Relaxed structures: Fdd2 Ba3P4(010) on Pmc21 AlInN2(100) [wurtzite (11-20)]

2 cells of Ba3P4(010) on 3 of AlInN2(100), with [101] along [01-1]; the film is strained by +3.3% and −2.0% in the plane and −0.4% along its normal. The learned potential PET-MAD placed the film on the substrate, for up to three pairs of terminations. DFT then relaxed up to 6 Å on each side of the interface, with the rest of the substrate held and the rest of the film rigid, and the same atoms of each slab alone.

The interface (36 Al, 30 Ba, 36 In, 72 N and 40 P atoms), relaxed in r2SCAN+rVV10:
214
Lattice="5.3682 5.7621 0 -10.7364 5.7621 0 0 0 56" pbc="T T F"
N -3.545 2.096 7.354
N 1.824 2.096 7.354
N -6.229 3.668 7.352
N -0.86 3.668 7.352
N -3.545 7.858 7.354
N -6.229 9.431 7.352
Al 0.074 2.176 7.667
Al -2.609 3.588 7.668
Al 2.759 3.588 7.668
Al -5.294 7.938 7.667
Al 0.074 7.938 7.667
Al -2.609 9.351 7.668
In -5.394 4.79 8.939
In -0.026 4.79 8.939
In -8.078 6.738 8.938
In -2.71 6.738 8.938
In 2.658 6.738 8.938
In -5.394 10.552 8.939
N -0.536 1.093 9.06
N -8.587 4.671 9.061
N -3.219 4.671 9.061
N 2.15 4.671 9.061
N -5.904 6.856 9.06
N -0.536 6.856 9.06
N -3.467 2.084 10.648
N 1.902 2.084 10.648
N -6.149 3.679 10.648
N -0.781 3.679 10.648
N -3.467 7.846 10.648
N -6.149 9.441 10.648
Al 0.015 1.969 10.696
Al -2.668 3.794 10.696
Al 2.7 3.794 10.696
Al -5.353 7.731 10.696
Al 0.015 7.731 10.696
Al -2.668 9.556 10.696
N -0.499 1.093 12.309
N -8.551 4.669 12.309
In -5.364 4.748 12.309
N -3.183 4.669 12.309
In 0.004 4.748 12.309
N 2.185 4.669 12.309
In -8.048 6.776 12.309
In -2.68 6.776 12.309
In 2.688 6.776 12.309
N -5.867 6.855 12.309
N -0.499 6.855 12.309
In -5.364 10.511 12.309
Al 0.011 1.957 13.953
N -3.481 2.109 13.953
N 1.888 2.109 13.953
N -6.165 3.653 13.953
N -0.796 3.653 13.953
Al -2.673 3.805 13.953
Al 2.695 3.805 13.953
Al -5.357 7.719 13.953
Al 0.011 7.719 13.953
N -3.481 7.871 13.953
N -6.165 9.415 13.953
Al -2.673 9.568 13.953
N -0.499 1.093 15.597
N -8.551 4.669 15.597
In -5.364 4.748 15.597
N -3.183 4.669 15.597
In 0.004 4.748 15.597
N 2.185 4.669 15.597
In -8.048 6.776 15.597
In -2.68 6.776 15.597
In 2.688 6.776 15.597
N -5.867 6.855 15.597
N -0.499 6.855 15.597
In -5.364 10.511 15.597
Al 0.011 1.957 17.241
N -3.481 2.109 17.241
N 1.888 2.109 17.241
N -6.165 3.653 17.241
N -0.796 3.653 17.241
Al -2.673 3.805 17.241
Al 2.695 3.805 17.241
Al -5.357 7.719 17.241
Al 0.011 7.719 17.241
N -3.481 7.871 17.241
N -6.165 9.415 17.241
Al -2.673 9.568 17.241
N -0.499 1.093 18.885
N -8.551 4.669 18.885
In -5.364 4.748 18.885
N -3.183 4.669 18.885
In 0.004 4.748 18.885
N 2.185 4.669 18.885
In -8.048 6.776 18.885
In -2.68 6.776 18.885
In 2.688 6.776 18.885
N -5.867 6.855 18.885
N -0.499 6.855 18.885
In -5.364 10.511 18.885
Al 0.011 1.957 20.529
N -3.481 2.109 20.529
N 1.888 2.109 20.529
N -6.165 3.653 20.529
N -0.796 3.653 20.529
Al -2.673 3.805 20.529
Al 2.695 3.805 20.529
Al -5.357 7.719 20.529
Al 0.011 7.719 20.529
N -3.481 7.871 20.529
N -6.165 9.415 20.529
Al -2.673 9.568 20.529
N -8.595 4.691 22.123
In -5.353 4.806 22.12
N -0.49 6.838 22.138
N -5.919 6.875 22.104
N -0.517 1.131 22.196
N -3.176 4.641 22.21
N 2.184 4.648 22.163
In 0.006 4.723 22.183
In -8.094 6.784 22.204
In -2.655 6.751 22.161
In 2.641 6.782 22.247
In -5.412 10.536 22.167
N -6.196 3.71 23.745
Al -5.355 7.741 23.707
N -3.504 7.903 23.728
Al -2.707 9.579 23.743
Al -0.086 7.763 23.775
Al -0.008 1.969 23.881
N -3.55 2.07 23.943
Al -2.667 3.74 23.887
N -0.787 3.689 23.917
Al 2.64 3.799 23.854
N -6.192 9.434 23.884
N -8.828 7.802 23.965
N -5.629 6.714 25.207
In -5.195 4.7 25.281
N 1.984 4.669 25.34
In -0.067 5.194 25.323
N -0.928 7.077 25.292
In -5.254 10.702 25.318
N -8.551 4.642 25.355
In -3.014 6.709 25.431
N -0.611 1.133 25.468
In -7.738 6.665 25.488
N -3.128 4.564 25.564
In 2.625 6.682 25.681
Ba 0.834 2.857 27.344
Ba -1.971 9.202 27.468
P 0.81 6.678 27.689
P -7.593 6.777 28.038
Ba -3.117 3.606 28.312
P -5.748 5.862 28.82
P -3.747 6.87 28.798
P -1.122 0.988 29.181
P 2.217 5.819 29.186
Ba -6.218 9.217 29.296
P -0.623 2.843 30.337
P -3.287 8.491 30.272
Ba -0.777 6.306 30.473
Ba -9.034 6.205 30.668
Ba -4.821 6.192 32.037
Ba 3.131 6.431 32.162
P -7.366 8.54 32.21
P -4.738 2.846 32.253
P -7.829 6.847 33.545
P 0.223 6.847 33.545
Ba 0.554 3.465 33.621
Ba -2.13 9.227 33.621
P -9.912 5.918 33.674
P -1.859 5.918 33.674
P -0.756 0.978 35.022
P -3.44 6.74 35.022
Ba -3.359 3.424 35.096
Ba -6.043 9.186 35.096
Ba -8.723 6.304 36.683
Ba -0.67 6.304 36.683
P -6.124 3.861 36.761
P 1.928 3.861 36.761
P -4.539 3.039 38.104
P -7.223 8.801 38.104
P -2.454 3.959 38.23
Ba -4.808 6.344 38.163
Ba 3.244 6.344 38.163
P -5.139 9.721 38.23
Ba 0.477 3.397 39.616
P -10.067 5.689 39.553
P -2.015 5.689 39.553
Ba -2.207 9.159 39.616
Ba -3.549 3.399 41.235
Ba -6.233 9.161 41.235
P -6.05 5.697 41.297
P 2.003 5.697 41.297
P -6.487 3.966 42.618
P 1.565 3.966 42.618
P -0.517 3.037 42.747
Ba -8.84 6.346 42.694
Ba -0.788 6.346 42.694
P -3.201 8.799 42.747
P -2.088 3.86 44.099
P -4.773 9.622 44.099
Ba -4.74 6.314 44.211
Ba 3.312 6.314 44.211
Ba 0.73 3.402 45.754
Ba -1.954 9.164 45.754
P -7.495 6.723 45.937
P 0.558 6.723 45.937
Ba -3.295 3.471 47.039
Ba -5.979 9.233 47.039
P -1.125 1.087 47.321
P -3.809 6.849 47.321
P -5.89 5.93 47.352
P 2.162 5.93 47.352
P -0.584 2.797 48.622
P -3.268 8.559 48.622
Ba -8.938 6.117 48.676
Ba -0.886 6.117 48.676

The strained slab of Fdd2 Ba3P4(010) alone (30 Ba and 40 P atoms), relaxed in r2SCAN+rVV10:
70
Lattice="5.3682 5.7621 0 -10.7364 5.7621 0 0 0 34.56" pbc="T T F"
Ba 0.803 3.336 6.73
Ba -1.881 9.098 6.73
P -7.534 6.675 6.831
P 0.518 6.675 6.831
P -1.136 1.018 8.149
P -3.82 6.781 8.148
P -5.943 5.926 8.198
P 2.109 5.925 8.198
Ba -3.543 3.359 8.372
Ba -6.227 9.121 8.372
P -0.628 2.765 9.495
P -3.312 8.527 9.495
Ba -8.941 6.21 9.674
Ba -0.888 6.209 9.674
Ba -4.881 6.293 11.252
Ba 3.171 6.293 11.252
P -4.721 2.813 11.355
P -7.405 8.575 11.355
Ba 0.552 3.458 12.743
P -7.832 6.84 12.667
P 0.22 6.84 12.667
Ba -2.132 9.22 12.743
P -9.915 5.91 12.796
P -1.862 5.91 12.796
P -0.758 0.971 14.143
P -3.443 6.733 14.143
Ba -3.361 3.416 14.217
Ba -6.045 9.178 14.217
Ba -8.725 6.296 15.805
Ba -0.673 6.296 15.805
P -6.127 3.854 15.882
P 1.925 3.854 15.882
P -4.542 3.031 17.225
P -7.226 8.793 17.225
Ba -4.811 6.337 17.284
Ba 3.242 6.337 17.284
P -2.457 3.951 17.352
P -5.141 9.713 17.352
Ba 0.474 3.389 18.737
P -10.07 5.682 18.674
P -2.018 5.682 18.674
Ba -2.21 9.151 18.737
Ba -3.552 3.391 20.357
P -6.053 5.689 20.418
P 2 5.689 20.418
Ba -6.236 9.153 20.357
P -6.49 3.959 21.739
P 1.562 3.959 21.739
Ba -8.843 6.339 21.815
Ba -0.79 6.339 21.815
P -0.52 3.029 21.868
P -3.204 8.791 21.868
P -2.091 3.852 23.22
P -4.775 9.614 23.22
Ba -4.743 6.306 23.332
Ba 3.31 6.306 23.332
Ba 0.727 3.394 24.875
Ba -1.957 9.156 24.875
P -7.497 6.715 25.059
P 0.555 6.715 25.059
Ba -3.298 3.464 26.16
Ba -5.982 9.226 26.16
P -1.127 1.079 26.442
P -3.811 6.841 26.442
P -5.893 5.922 26.473
P 2.159 5.922 26.473
P -0.586 2.789 27.743
P -3.271 8.551 27.743
Ba -8.941 6.109 27.797
Ba -0.889 6.109 27.797

The interface (36 Al, 30 Ba, 36 In, 72 N and 40 P atoms), relaxed in r2SCAN+rVV10:
214
Lattice="5.3682 5.7621 0 -10.7364 5.7621 0 0 0 56" pbc="T T F"
N -0.557 1.071 7.538
N -8.611 4.695 7.541
N -3.243 4.695 7.541
N 2.125 4.695 7.541
N -5.925 6.833 7.538
N -0.557 6.833 7.538
In -5.298 4.851 7.578
In 0.07 4.851 7.578
In -7.981 6.677 7.58
In -2.613 6.677 7.58
In 2.756 6.677 7.58
In -5.298 10.613 7.578
Al -0.011 1.951 9.1
N -3.499 2.113 9.084
N 1.87 2.113 9.084
N -6.182 3.653 9.083
N -0.814 3.653 9.083
Al -2.695 3.813 9.1
Al 2.674 3.813 9.1
Al -5.379 7.714 9.1
Al -0.011 7.714 9.1
N -3.499 7.875 9.084
N -6.182 9.415 9.083
Al -2.695 9.576 9.1
N -0.51 1.095 10.766
N -8.561 4.669 10.768
N -3.193 4.669 10.768
N 2.175 4.669 10.768
In -5.377 4.753 10.764
In -0.009 4.753 10.764
In -8.062 6.772 10.763
In -2.693 6.772 10.763
In 2.675 6.772 10.763
N -5.878 6.857 10.766
N -0.51 6.857 10.766
In -5.377 10.515 10.764
Al 0.011 1.957 12.399
N -3.481 2.109 12.399
N 1.888 2.109 12.399
N -6.165 3.653 12.399
N -0.796 3.653 12.399
Al -2.673 3.805 12.399
Al 2.695 3.805 12.399
Al -5.357 7.719 12.399
Al 0.011 7.719 12.399
N -3.481 7.871 12.399
N -6.165 9.415 12.399
Al -2.673 9.568 12.399
N -0.499 1.093 14.043
N -8.551 4.669 14.043
In -5.364 4.748 14.043
N -3.183 4.669 14.043
In 0.004 4.748 14.043
N 2.185 4.669 14.043
In -8.048 6.776 14.043
In -2.68 6.776 14.043
In 2.688 6.776 14.043
N -5.867 6.855 14.043
N -0.499 6.855 14.043
In -5.364 10.511 14.043
Al 0.011 1.957 15.687
N -3.481 2.109 15.687
N 1.888 2.109 15.687
N -6.165 3.653 15.687
N -0.796 3.653 15.687
Al -2.673 3.805 15.687
Al 2.695 3.805 15.687
Al -5.357 7.719 15.687
Al 0.011 7.719 15.687
N -3.481 7.871 15.687
N -6.165 9.415 15.687
Al -2.673 9.568 15.687
N -0.499 1.093 17.331
N -8.551 4.669 17.331
In -5.364 4.748 17.331
N -3.183 4.669 17.331
In 0.004 4.748 17.331
N 2.185 4.669 17.331
In -8.048 6.776 17.331
In -2.68 6.776 17.331
In 2.688 6.776 17.331
N -5.867 6.855 17.331
N -0.499 6.855 17.331
In -5.364 10.511 17.331
Al 0.011 1.957 18.975
N -3.481 2.109 18.975
N 1.888 2.109 18.975
N -6.165 3.653 18.975
N -0.796 3.653 18.975
Al -2.673 3.805 18.975
Al 2.695 3.805 18.975
Al -5.357 7.719 18.975
Al 0.011 7.719 18.975
N -3.481 7.871 18.975
N -6.165 9.415 18.975
Al -2.673 9.568 18.975
N -0.499 1.093 20.619
N -8.551 4.669 20.619
In -5.364 4.748 20.619
N -3.183 4.669 20.619
In 0.004 4.748 20.619
N 2.185 4.669 20.619
In -8.048 6.776 20.619
In -2.68 6.776 20.619
In 2.688 6.776 20.619
N -5.867 6.855 20.619
N -0.499 6.855 20.619
In -5.364 10.511 20.619
Al 0.019 1.954 22.172
Al -2.672 3.814 22.226
Al 2.7 3.802 22.249
Al -5.346 7.71 22.24
Al 0.011 7.745 22.244
N -3.466 2.107 22.289
N 1.9 2.097 22.303
N -6.149 3.689 22.297
N -0.779 3.659 22.289
N -3.466 7.867 22.283
N -6.152 9.418 22.304
Al -2.666 9.576 22.255
N -0.581 0.986 23.718
N -3.209 4.744 23.839
N -0.52 6.856 23.845
N -8.582 4.72 23.857
N 2.138 4.705 23.874
N -5.872 6.81 23.88
In -0.047 4.818 23.983
In -8.034 6.775 24.031
In 2.617 6.774 24.015
In -2.69 6.851 24.02
In -5.386 10.479 24.031
In -5.391 4.683 24.081
Al 0.07 2.139 24.928
Al -2.636 3.625 25.171
Al -5.307 7.895 25.27
Al 2.664 3.72 25.356
N -0.886 3.531 25.492
Al 0.004 7.673 25.482
Al -2.633 9.679 25.467
N -3.549 2.172 25.646
N 1.731 2.186 25.559
N -3.55 8.021 25.577
N -6.222 3.519 25.651
N -6.301 9.348 25.681
P -8.377 5.463 27.438
P -0.354 6.092 27.463
Ba -0.023 2.694 27.904
Ba -2.675 8.022 28.03
P 1.52 5.197 28.307
Ba -4.257 2.814 28.502
Ba -7.055 8.26 28.523
P 3.423 6.163 28.834
P -6.907 5.001 29.004
P -4.89 5.995 28.985
Ba -9.948 5.359 30.307
P -1.807 1.998 30.391
Ba -1.935 5.417 30.37
P -4.602 7.673 30.445
Ba 2.091 5.365 31.8
P -0.414 7.667 31.938
Ba -6.005 5.327 31.979
P -8.486 7.704 31.956
P -8.913 5.957 33.285
P -0.861 5.957 33.285
Ba -0.529 2.575 33.361
P -2.943 5.028 33.414
Ba -3.213 8.337 33.361
P -5.627 10.79 33.414
Ba -4.442 2.534 34.836
P -4.523 5.85 34.761
P 3.529 5.85 34.761
Ba -7.126 8.296 34.836
Ba -9.806 5.414 36.423
Ba -1.754 5.414 36.423
P 0.845 2.971 36.5
P -1.839 8.733 36.5
P -8.307 7.911 37.843
P -0.254 7.911 37.843
Ba -5.891 5.454 37.903
Ba 2.161 5.454 37.903
P -3.538 3.069 37.97
P -6.222 8.831 37.97
P -3.098 4.799 39.292
P -5.782 10.562 39.292
Ba -0.607 2.507 39.355
Ba -3.291 8.269 39.355
Ba -4.632 2.509 40.975
P -7.133 4.807 41.036
P 0.919 4.807 41.036
Ba -7.317 8.271 40.975
P 0.482 3.076 42.358
Ba -9.923 5.456 42.433
Ba -1.871 5.456 42.433
P -2.203 8.838 42.358
P -1.601 2.147 42.486
P -4.285 7.909 42.486
P -3.172 2.97 43.838
P -5.856 8.732 43.838
Ba -5.823 5.424 43.951
Ba 2.229 5.424 43.951
Ba -0.354 2.512 45.493
Ba -3.038 8.274 45.493
P -8.578 5.833 45.677
P -0.526 5.833 45.677
Ba -4.378 2.581 46.778
Ba -7.062 8.344 46.778
P -6.974 5.04 47.092
P 1.079 5.04 47.092
P -4.892 5.959 47.061
P 3.16 5.959 47.061
P -1.667 1.907 48.362
Ba -1.969 5.227 48.416
P -4.351 7.669 48.362
Ba -4.653 10.989 48.416
